Relaxed point defects in Cs2Na2Bi2S3Te (Pc)

Each is one defect in a periodic cell, named by the atoms that it adds and removes. Nearby atoms may have rearranged, and its site needn't be the most stable one. Unless it was free, the lattice is the bulk crystal's, which may come from another functional.

One Bi vacancy (Bi11Cs12Na12S18Te6, net moment 1 μB), relaxed in r2SCAN+rVV10:
59
Lattice="0 -10.2983 0 -8.3275 -20.5965 -7.5199 10.3681 0 -15.0709" pbc="T T T"
Cs 2.398 -24.369 -22.175
S 5.161 -19.29 -19.631
S 4.529 -13.648 -19.293
Cs 2.231 -21.379 -19.106
Cs 2.449 -16.441 -18.457
Te -0.832 -29.193 -17.942
S -0.347 -24.84 -17.41
Bi -0.918 -22.385 -16.979
Na 5.303 -19.463 -16.804
Bi 4.989 -13.347 -16.802
Bi 7.705 -12.079 -16.836
Na -1.981 -26.731 -16.15
S 3.592 -11.369 -16.009
Na 7.128 -5.904 -15.973
S 4.401 -17.137 -15.493
Cs 1.612 -19.138 -15.094
Cs 1.855 -14.357 -14.688
Te -1.323 -22.312 -14.108
Te 7.589 -12.095 -13.945
S -0.706 -16.465 -13.66
S 8.533 -6.147 -13.612
Na 4.665 -11.366 -13.358
Bi 7.883 -8.612 -13.344
Bi 5.144 -7.336 -13.09
Bi -4.156 -27.859 -13.042
Bi -1.431 -18.832 -13.024
Na -2.268 -24.807 -12.347
Na 6.739 -4.357 -12.341
S 3.494 -9.083 -12.249
S 3.971 -13.689 -11.85
S -5.047 -23.861 -11.839
Cs 1.297 -11.506 -11.453
Cs 1.721 -16.539 -10.984
Te -1.512 -18.817 -10.144
Na -4.253 -20.18 -9.895
S -0.899 -14.488 -9.88
Na 4.448 -9.371 -9.594
Bi 4.636 -3.018 -9.412
Bi -4.446 -23.781 -9.344
Bi -1.43 -12.161 -9.032
S 2.992 -11.558 -8.526
S -5.286 -26.017 -8.445
Na -2.556 -16.355 -8.429
S -5.857 -21.829 -8.315
S 3.625 -7.148 -8.006
Cs -7.008 -18.493 -7.417
Cs 0.735 -9.162 -7.31
Cs 1.476 -14.533 -7.227
Te -1.795 -12.591 -6.248
S -1.837 -17.102 -5.86
Na 3.983 -1.03 -5.927
Na -4.746 -21.892 -5.767
Bi -2.648 -19.23 -4.761
Na -3.349 -15.019 -4.772
S 2.697 -9.126 -4.593
Cs 0.773 -6.038 -3.572
Cs 0.547 -11.536 -3.548
S -1.824 -14.387 -2.429
Te -1.916 -8.494 -1.97
